Relaxed structures: GaAs0.375Sb0.625/In0.4375Al0.5625As on InP(001)

Each layer is strained to the substrate's lattice, and an alloy is one quasirandom cell.

A superlattice of the two layers (Al14As35Ga24In10Sb13), relaxed in r2SCAN:
96
Lattice="8.3226 0 0 0 8.3226 0 0 0 35.3532" pbc="T T T"
Ga 4.084 0.009 0.796
Ga 0.085 4.18 0.776
Ga 4.084 4.152 0.795
Ga 0.086 8.305 0.785
As 2.088 0.011 2.248
As 2.087 4.15 2.245
Sb 6.242 4.167 2.281
Sb 6.24 8.316 2.284
Ga 2.139 6.241 3.628
Ga 2.081 2.081 3.684
Ga 6.246 2.081 3.843
Ga 6.151 6.241 3.828
As 4.132 2.081 5.149
As 0.031 2.081 5.161
Sb 0.03 6.242 5.229
As 4.104 6.242 5.162
Ga 4.138 0.006 6.546
Ga 4.139 4.156 6.546
Ga 0.014 0.128 6.662
Ga 0.014 4.033 6.661
Sb 2.111 0.043 8.194
Sb 6.206 0.038 8.191
Sb 2.111 4.118 8.193
Sb 6.206 4.123 8.19
Ga 2.075 6.241 9.695
Ga 6.25 6.242 9.743
Ga 2.184 2.082 9.818
Ga 6.131 2.081 9.855
Sb 0.029 2.082 11.33
As 4.125 2.082 11.299
Sb 0.036 6.241 11.329
Sb 4.132 6.242 11.289
Ga 4.076 0.109 12.768
Ga 4.076 4.053 12.771
Ga 0.111 0.004 12.925
Ga 0.111 4.157 12.931
As 2.156 0.035 14.322
Sb 6.193 0.047 14.317
As 2.158 4.127 14.328
Sb 6.192 4.115 14.325
Ga 2.238 6.245 15.678
Ga 2.134 2.077 15.796
Ga 6.06 6.246 15.804
Ga 6.209 2.077 15.962
Sb 0.011 6.244 17.076
As 0.045 2.077 17.176
As 4.129 2.071 17.349
As 4.127 6.25 17.313
Al 4.15 4.169 18.711
In 0.002 0.049 18.812
In 0.001 4.111 18.803
Al 4.15 8.314 18.751
As 6.105 4.148 20.237
As 2.209 4.241 20.208
As 2.193 8.244 20.247
As 6.123 0.014 20.275
Al 6.191 6.224 21.619
In 2.151 2.098 21.721
Al 6.173 2.099 21.654
Al 2.132 6.224 21.651
As 8.313 6.143 22.937
As 8.2 2.179 23.062
As 4.172 6.24 23.081
As 4.296 2.08 23.236
Al 4.194 4.2 24.511
Al 8.282 4.198 24.482
Al 4.198 8.282 24.513
In 8.281 8.286 24.494
As 2.084 4.166 25.804
As 2.187 0 25.899
As 6.231 4.277 25.919
As 6.129 8.213 26.016
In 6.19 2.107 27.442
Al 6.195 6.221 27.443
In 2.148 2.108 27.453
In 2.145 6.218 27.454
As 8.215 6.237 28.808
As 0 2.084 28.934
As 4.292 6.22 29.028
As 4.179 2.096 29.147
In 8.271 4.205 30.446
Al 4.211 8.286 30.448
In 8.272 8.278 30.436
Al 4.211 4.193 30.479
As 2.17 4.289 31.841
As 2.177 8.194 31.826
As 6.15 4.167 32.027
As 6.145 8.316 32.011
In 2.093 2.077 33.25
Al 2.117 6.245 33.317
Al 6.217 2.077 33.385
Al 6.211 6.245 33.402
As 0.042 6.246 34.701
As 4.201 2.079 34.8
As 8.274 2.076 34.775
As 4.123 6.243 34.771
